Relaxed structures: R-3 CaSnO3(0001) on Pbam Ca2SnO4(010)

2 cells of CaSnO3(0001) on 3 of Ca2SnO4(010), with [1-210] along [100]; the film is strained by +4.4% and +2.9% in the plane and −2.9% along its normal. The learned potential PET-MAD placed the film on the substrate, for up to three pairs of terminations. DFT then relaxed up to 6 Å on each side of the interface, with the rest of the substrate held and the rest of the film rigid, and the same atoms of each slab alone.

The interface (40 Ca, 96 O and 28 Sn atoms), relaxed in r2SCAN+rVV10:
164
Lattice="0 5.7479 0 -9.8038 0 0 0 0 51.2" pbc="T T F"
O -8.172 3.879 6.652
O -4.905 3.879 6.652
O -1.637 3.879 6.652
Ca -6.538 5.237 6.889
Ca -3.27 5.237 6.889
Ca -0.002 5.237 6.889
O -6.536 1.515 7.958
O -3.268 1.515 7.958
O 0 1.515 7.958
Sn -8.17 2.851 8.388
Sn -4.902 2.851 8.388
Sn -1.634 2.851 8.388
O -6.537 4.139 8.968
O -3.268 4.139 8.968
O -0.001 4.139 8.968
Ca -9.803 0.41 10.21
Ca -6.535 0.41 10.21
Ca -3.267 0.41 10.21
O -8.17 2.075 10.27
O -4.902 2.075 10.27
O -1.634 2.075 10.27
O -8.171 4.96 11.387
O -4.903 4.96 11.387
O -1.635 4.96 11.387
Ca -6.536 3.277 11.483
Ca -3.268 3.277 11.483
Ca 0 3.277 11.483
O -6.536 1.305 12.766
O -3.268 1.305 12.766
O 0 1.305 12.766
Sn -8.17 0 13.242
Sn -4.902 0 13.242
Sn -1.634 0 13.242
O -6.536 4.443 13.717
O -3.268 4.443 13.717
O 0 4.443 13.717
Ca -6.536 2.471 15
Ca -3.268 2.471 15
Ca 0 2.471 15
O -8.17 0.786 15.112
O -4.902 0.786 15.112
O -1.634 0.786 15.112
O -8.17 3.66 16.211
O -4.902 3.66 16.211
O -1.634 3.66 16.211
Ca -6.536 5.345 16.323
Ca -3.268 5.345 16.323
Ca 0 5.345 16.323
O -6.536 1.569 17.607
O -3.268 1.569 17.607
O 0 1.569 17.607
Sn -8.17 2.874 18.082
Sn -4.902 2.874 18.082
Sn -1.634 2.874 18.082
O -6.536 4.179 18.557
O -3.268 4.179 18.557
O 0 4.179 18.557
Ca -9.801 0.404 19.835
Ca -6.531 0.409 19.843
Ca -3.277 0.409 19.836
O -8.168 2.087 19.944
O -4.903 2.091 19.941
O -1.636 2.084 19.945
O -1.621 4.934 21.042
Ca -9.801 3.262 21.134
Ca -6.525 3.287 21.146
Ca -3.283 3.286 21.136
O -8.184 4.938 21.059
O -4.902 4.976 21.062
O -9.8 1.262 22.34
O -6.527 1.304 22.376
O -3.282 1.301 22.376
Sn -8.129 0.042 22.885
Sn -4.907 0.031 22.942
Sn -1.672 0.027 22.863
O -6.531 4.449 23.372
O -3.276 4.44 23.368
O -0.003 4.426 23.529
O -1.586 0.951 24.617
Ca -0.004 2.387 24.631
Ca -3.215 2.485 24.638
O -8.214 0.966 24.654
O -4.914 1.1 24.675
Ca -6.583 2.552 24.706
Ca -0.039 5.335 25.741
Ca -4.896 0.639 26.821
O -4.942 4.169 26.818
O -0.044 1.55 26.967
O -6.742 2.021 26.975
O -3.011 1.967 26.956
O -8.007 4.775 27.039
O -1.799 4.861 27.065
Sn -8.158 0.908 27.977
Sn -3.255 3.741 27.965
Sn -1.651 0.923 28.206
Sn -6.564 3.741 28.17
O -3.241 5.565 29.118
O -6.652 5.658 29.096
O -4.841 3.09 29.234
O -9.732 0.275 29.29
O -7.944 2.582 29.274
O -1.951 2.737 29.281
Ca -0.003 3.795 30.003
Ca -4.935 0.982 30.184
Ca -8.244 0.955 31.083
Ca -3.314 3.817 31.051
O -3.414 1.643 31.907
O -6.308 1.964 31.916
O -0.218 2.151 31.91
O -8.316 4.517 31.907
O -1.406 4.838 31.916
O -5.12 5.026 31.91
Sn -1.672 0.961 32.831
Sn -6.574 3.835 32.831
Sn -4.951 0.962 33.256
Sn -0.049 3.836 33.256
O -3.208 0.279 34.18
O -1.503 2.647 34.175
O -5.218 2.832 34.172
O -8.11 3.152 34.18
O -6.405 5.521 34.175
O -0.316 5.705 34.172
Ca -8.206 0.969 35.044
Ca -3.304 3.843 35.044
Ca -1.686 0.955 35.978
Ca -6.588 3.829 35.978
O -6.682 1.643 36.843
O -3.486 2.151 36.846
O -1.78 4.517 36.843
O -8.388 5.026 36.846
O -9.576 1.964 36.851
O -4.674 4.838 36.851
Sn -4.94 0.961 37.766
Sn -0.038 3.835 37.766
Sn -8.219 0.962 38.192
Sn -3.317 3.836 38.192
O -6.476 0.279 39.116
O -4.771 2.647 39.111
O -8.486 2.832 39.108
O -1.574 3.152 39.116
O -9.673 5.521 39.111
O -3.584 5.706 39.108
Ca -1.671 0.969 39.98
Ca -6.572 3.843 39.98
Ca -4.958 0.965 40.898
Ca -0.056 3.838 40.898
O -0.126 1.684 41.799
O -3.076 1.989 41.811
O -6.753 2.128 41.81
O -5.028 4.558 41.799
O -7.978 4.863 41.811
O -1.851 5.002 41.81
Sn -8.216 0.981 42.844
Sn -3.315 3.854 42.844
Sn -1.689 0.984 43.073
Sn -6.591 3.858 43.073
O -0.009 0.277 44.043
O -8.035 2.738 44.041
O -1.908 2.807 44.038
O -4.911 3.151 44.043
O -3.133 5.612 44.041
O -6.81 5.681 44.038
Ca -4.951 1.002 44.553
Ca -0.049 3.876 44.553

The strained slab of R-3 CaSnO3(0001) alone (16 Ca, 48 O and 16 Sn atoms), relaxed in r2SCAN+rVV10:
80
Lattice="0 5.7479 0 -9.8038 0 0 0 0 32" pbc="T T F"
Ca -4.942 0.912 7.007
Ca -0.041 3.786 7.007
O -0.082 1.628 7.456
O -3.077 1.986 7.464
O -6.77 2.056 7.46
O -4.984 4.502 7.454
O -7.979 4.86 7.463
O -1.868 4.93 7.46
Sn -8.206 0.933 8.43
Sn -3.305 3.807 8.43
Sn -1.678 0.935 8.655
Sn -6.58 3.809 8.655
O -9.77 0.227 9.701
O -8.052 2.669 9.686
O -1.909 2.804 9.687
O -4.868 3.101 9.701
O -3.15 5.543 9.686
O -6.81 5.677 9.688
Ca -4.939 0.953 10.626
Ca -0.037 3.826 10.625
Ca -8.224 0.945 11.527
Ca -3.322 3.819 11.527
O -3.418 1.639 12.396
O -6.311 1.961 12.405
O -0.222 2.148 12.399
O -8.32 4.513 12.396
O -1.409 4.835 12.405
O -5.123 5.022 12.399
Sn -1.675 0.957 13.32
Sn -6.577 3.831 13.32
Sn -4.954 0.958 13.745
Sn -0.052 3.832 13.745
O -3.212 0.275 14.669
O -1.506 2.643 14.665
O -5.221 2.828 14.661
O -8.114 3.149 14.669
O -6.408 5.517 14.665
O -0.319 5.702 14.661
Ca -8.21 0.965 15.534
Ca -3.308 3.839 15.534
Ca -1.689 0.951 16.468
Ca -6.591 3.825 16.468
O -6.686 1.639 17.332
O -9.579 1.961 17.341
O -3.489 2.148 17.335
O -1.784 4.513 17.332
O -4.677 4.835 17.341
O -8.391 5.022 17.335
Sn -4.943 0.957 18.256
Sn -0.041 3.831 18.256
Sn -8.222 0.958 18.681
Sn -3.32 3.832 18.681
O -6.48 0.275 19.605
O -4.774 2.643 19.601
O -8.489 2.828 19.597
O -1.578 3.149 19.605
O -9.676 5.517 19.601
O -3.587 5.702 19.597
Ca -1.674 0.965 20.469
Ca -6.576 3.839 20.469
Ca -4.961 0.961 21.387
Ca -0.059 3.835 21.387
O -0.129 1.68 22.288
O -3.08 1.985 22.3
O -6.756 2.125 22.299
O -5.031 4.554 22.288
O -7.981 4.859 22.3
O -1.854 4.999 22.299
Sn -8.22 0.977 23.334
Sn -3.318 3.851 23.334
Sn -1.692 0.98 23.562
Sn -6.594 3.854 23.562
O -0.013 0.273 24.532
O -8.039 2.735 24.53
O -1.911 2.804 24.527
O -4.915 3.147 24.532
O -3.137 5.609 24.53
O -6.813 5.678 24.527
Ca -4.955 0.998 25.042
Ca -0.053 3.872 25.042

The interface (40 Ca, 96 O and 28 Sn atoms), relaxed in r2SCAN+rVV10:
164
Lattice="0 5.7479 0 -9.8038 0 0 0 0 50.4" pbc="T T F"
O -8.17 0.706 6.573
O -4.902 0.706 6.573
O -1.634 0.706 6.573
Ca -6.535 2.175 6.576
Ca -3.267 2.175 6.576
Ca 0.001 2.175 6.576
O -8.17 3.589 7.553
O -4.902 3.589 7.553
O -1.634 3.589 7.553
Ca -6.535 5.294 7.701
Ca -3.267 5.294 7.701
Ca 0 5.294 7.701
O -6.537 1.556 9.022
O -3.269 1.556 9.022
O -0.001 1.556 9.022
Sn -8.17 2.86 9.458
Sn -4.902 2.86 9.458
Sn -1.634 2.86 9.458
O -6.536 4.165 9.932
O -3.268 4.165 9.932
O 0 4.165 9.932
Ca -6.536 0.403 11.214
Ca -3.268 0.403 11.214
Ca 0 0.403 11.214
O -8.17 2.088 11.326
O -4.902 2.088 11.326
O -1.634 2.088 11.326
O -8.17 4.962 12.425
O -4.902 4.962 12.425
O -1.634 4.962 12.425
Ca -6.536 3.277 12.537
Ca -3.268 3.277 12.537
Ca 0 3.277 12.537
O -6.536 1.305 13.821
O -3.268 1.305 13.821
O 0 1.305 13.821
Sn -8.17 0 14.296
Sn -4.902 0 14.296
Sn -1.634 0 14.296
O -6.536 4.443 14.771
O -3.268 4.443 14.771
O 0 4.443 14.771
Ca -6.536 2.471 16.055
Ca -3.268 2.471 16.055
Ca 0 2.471 16.055
O -8.17 0.786 16.166
O -4.902 0.786 16.166
O -1.634 0.786 16.166
O -8.17 3.66 17.266
O -4.902 3.66 17.266
O -1.634 3.66 17.266
Ca -6.536 5.345 17.377
Ca -3.268 5.345 17.377
Ca 0 5.345 17.377
O -6.536 1.569 18.661
O -3.268 1.569 18.661
O 0 1.569 18.661
Sn -8.17 2.874 19.136
Sn -4.902 2.874 19.136
Sn -1.634 2.874 19.136
O -6.533 4.174 19.588
O -3.27 4.185 19.592
O -0.001 4.172 19.591
Ca -6.534 0.398 20.833
Ca 0.001 0.397 20.829
Ca -3.272 0.416 20.916
O -8.166 2.084 21
O -4.903 2.109 21.021
O -1.638 2.101 21.013
O -8.159 4.972 21.98
Ca -0.025 3.289 22.145
O -4.937 5.018 22.103
O -1.613 5.014 22.068
Ca -6.511 3.29 22.183
Ca -3.268 3.297 22.343
O -3.256 1.279 23.461
O -9.696 1.305 23.656
O -6.661 1.307 23.653
Sn -8.182 5.619 23.907
Sn -1.582 0.04 23.95
Sn -4.941 0.084 23.968
O -9.765 4.365 24.201
O -6.593 4.388 24.299
O -3.264 4.604 24.362
Ca -8.197 2.664 25.165
O -5.145 0.286 26.103
O -1.378 0.255 26.113
O -8.227 5.717 26.18
O -3.345 2.543 26.259
Ca -3.279 4.736 26.561
O -6.63 2.906 26.729
O -9.774 3.049 26.673
Sn -1.64 2.027 27.229
Sn -6.571 4.913 27.178
Sn -4.92 2.017 27.474
Sn -0.002 4.951 27.461
O -1.691 3.905 28.343
O -4.936 4.007 28.279
O -6.244 0.791 28.511
O -0.364 0.974 28.519
O -3.197 1.243 28.482
O -8.111 4.451 28.576
Ca -8.146 2.122 29.057
Ca -3.324 4.998 29.553
Ca -1.661 2.083 30.335
Ca -6.641 5.017 30.359
O -4.683 0.255 31.19
O -8.398 0.442 31.185
O -6.692 2.807 31.181
O -9.585 3.129 31.19
O -3.496 3.316 31.185
O -1.79 5.681 31.181
Sn -4.95 2.125 32.105
Sn -0.048 4.999 32.105
Sn -8.228 2.126 32.531
Sn -3.326 5 32.531
O -9.682 0.937 33.45
O -3.593 1.122 33.446
O -4.781 3.811 33.45
O -8.495 3.996 33.446
O -6.486 1.443 33.455
O -1.584 4.317 33.455
Ca -1.68 2.133 34.319
Ca -6.582 5.007 34.319
Ca -4.963 2.119 35.253
Ca -0.061 4.993 35.253
O -7.951 0.255 36.126
O -1.862 0.442 36.121
O -0.156 2.807 36.117
O -3.049 3.129 36.126
O -6.764 3.316 36.121
O -5.058 5.681 36.117
Sn -8.218 2.125 37.041
Sn -3.316 4.999 37.041
Sn -1.692 2.126 37.466
Sn -6.594 5 37.466
O -3.147 0.937 38.386
O -6.861 1.122 38.382
O -9.754 1.443 38.39
O -8.049 3.811 38.386
O -1.959 3.996 38.382
O -4.852 4.317 38.39
Ca -4.948 2.133 39.255
Ca -0.046 5.007 39.255
Ca -8.236 2.129 40.172
Ca -3.334 5.003 40.172
O -1.452 0.279 41.085
O -5.128 0.418 41.084
O -3.404 2.848 41.073
O -6.354 3.153 41.085
O -0.227 3.292 41.084
O -8.305 5.722 41.073
Sn -1.69 2.145 42.119
Sn -6.592 5.019 42.119
Sn -4.967 2.148 42.347
Sn -0.065 5.022 42.347
O -6.411 1.028 43.316
O -0.284 1.097 43.312
O -3.287 1.441 43.318
O -1.509 3.902 43.316
O -5.186 3.971 43.312
O -8.189 4.315 43.318
Ca -8.229 2.166 43.827
Ca -3.327 5.04 43.827

The interface (40 Ca, 96 O and 28 Sn atoms), relaxed in r2SCAN+rVV10:
164
Lattice="0 5.7479 0 -9.8038 0 0 0 0 51.2" pbc="T T F"
O -6.536 1.084 6.618
O -3.268 1.084 6.618
O 0 1.084 6.618
Sn -8.171 5.712 7.229
Sn -4.903 5.712 7.229
Sn -1.635 5.712 7.229
O -6.536 4.421 7.597
O -3.268 4.421 7.597
O 0 4.421 7.597
Ca -6.536 2.467 8.799
Ca -3.268 2.467 8.799
Ca 0 2.467 8.799
O -8.171 0.795 9.054
O -4.904 0.795 9.054
O -1.635 0.795 9.054
O -8.172 3.655 10.066
O -4.904 3.655 10.066
O -1.636 3.655 10.066
Ca -6.537 5.342 10.251
Ca -3.269 5.342 10.251
Ca -0.001 5.342 10.251
O -6.536 1.569 11.497
O -3.268 1.569 11.497
O 0 1.569 11.497
Sn -8.17 2.874 11.939
Sn -4.902 2.874 11.939
Sn -1.634 2.874 11.939
O -6.536 4.179 12.414
O -3.268 4.179 12.414
O 0 4.179 12.414
Ca -6.536 0.403 13.698
Ca -3.268 0.403 13.698
Ca 0 0.403 13.698
O -8.17 2.088 13.81
O -4.902 2.088 13.81
O -1.634 2.088 13.81
O -8.17 4.962 14.909
O -4.902 4.962 14.909
O -1.634 4.962 14.909
Ca -6.536 3.277 15.021
Ca -3.268 3.277 15.021
Ca 0 3.277 15.021
O -6.536 1.305 16.304
O -3.268 1.305 16.304
O 0 1.305 16.304
Sn -8.17 0 16.779
Sn -4.902 0 16.779
Sn -1.634 0 16.779
O -6.536 4.443 17.255
O -3.268 4.443 17.255
O 0 4.443 17.255
Ca -6.536 2.471 18.538
Ca -3.268 2.471 18.538
Ca 0 2.471 18.538
O -8.17 0.786 18.65
O -4.902 0.786 18.65
O -1.634 0.786 18.65
O -8.143 3.661 19.716
O -1.664 3.66 19.724
O -4.901 3.652 19.768
Ca -0.002 5.317 19.757
Ca -6.53 5.353 19.87
Ca -3.274 5.351 19.871
O -0.003 1.613 21.037
O -6.543 1.585 21.183
O -3.258 1.585 21.193
Sn -8.156 2.911 21.603
Sn -1.643 2.909 21.613
Sn -4.908 2.908 21.659
O -9.802 4.183 21.945
O -6.544 4.217 22.077
O -3.268 4.208 22.086
Ca -9.784 0.416 22.987
Ca -6.557 0.449 23.415
Ca -3.273 0.474 23.386
O -8.23 2.183 23.517
O -1.566 2.174 23.546
O -4.906 2.181 23.554
O -8.298 5.174 24.434
O -1.536 5.165 24.359
Ca -3.203 3.545 24.632
Ca -9.796 3.614 24.62
O -4.926 5.04 24.624
Ca -6.611 3.473 24.69
Ca -0.207 0.673 25.807
Ca -4.977 5.31 26.802
O -5.103 1.774 26.891
O -2.015 1.062 27.047
O -6.865 3.978 26.988
O -3.107 3.984 26.965
O -0.164 4.47 26.969
O -8.147 1.209 27.074
Sn -3.402 2.224 27.998
Sn -8.281 5.084 28.005
Sn -6.704 2.244 28.202
Sn -1.785 5.041 28.244
O -6.833 0.346 29.176
O -3.361 0.408 29.166
O -4.969 2.908 29.265
O -2.07 3.221 29.296
O -8.083 3.408 29.293
O -0.079 5.71 29.309
Ca -0.126 2.184 30.055
Ca -5.08 5.018 30.213
Ca -3.445 2.177 31.088
Ca -8.37 5.042 31.11
O -5.251 0.969 31.943
O -1.537 1.155 31.948
O -8.448 1.477 31.939
O -0.349 3.842 31.943
O -6.439 4.029 31.948
O -3.546 4.351 31.939
Sn -6.705 2.159 32.863
Sn -1.803 5.033 32.863
Sn -0.18 2.158 33.288
Sn -5.082 5.032 33.288
O -0.447 0.288 34.204
O -6.536 0.473 34.208
O -8.242 2.841 34.212
O -5.349 3.162 34.204
O -1.634 3.347 34.208
O -3.34 5.715 34.212
Ca -3.436 2.151 35.077
Ca -8.338 5.025 35.077
Ca -6.719 2.165 36.011
Ca -1.817 5.039 36.011
O -8.519 0.969 36.878
O -4.805 1.155 36.884
O -1.912 1.477 36.875
O -3.617 3.842 36.878
O -9.707 4.029 36.884
O -6.814 4.351 36.875
Sn -0.169 2.159 37.799
Sn -5.071 5.033 37.799
Sn -3.448 2.158 38.224
Sn -8.35 5.032 38.224
O -3.715 0.288 39.14
O 0 0.473 39.144
O -1.706 2.841 39.148
O -8.617 3.162 39.14
O -4.902 3.347 39.144
O -6.607 5.715 39.148
Ca -6.704 2.151 40.012
Ca -1.802 5.025 40.012
Ca -0.188 2.155 40.93
Ca -5.089 5.029 40.93
O -1.982 0.992 41.842
O -8.109 1.131 41.843
O -5.159 1.436 41.831
O -6.884 3.866 41.842
O -3.207 4.005 41.843
O -0.257 4.31 41.831
Sn -3.446 2.139 42.877
Sn -8.348 5.013 42.877
Sn -6.722 2.136 43.105
Sn -1.82 5.01 43.105
O -6.941 0.313 44.07
O -3.265 0.382 44.073
O -5.043 2.843 44.076
O -2.039 3.187 44.07
O -8.166 3.256 44.073
O -0.141 5.717 44.076
Ca -0.181 2.118 44.585
Ca -5.083 4.992 44.585
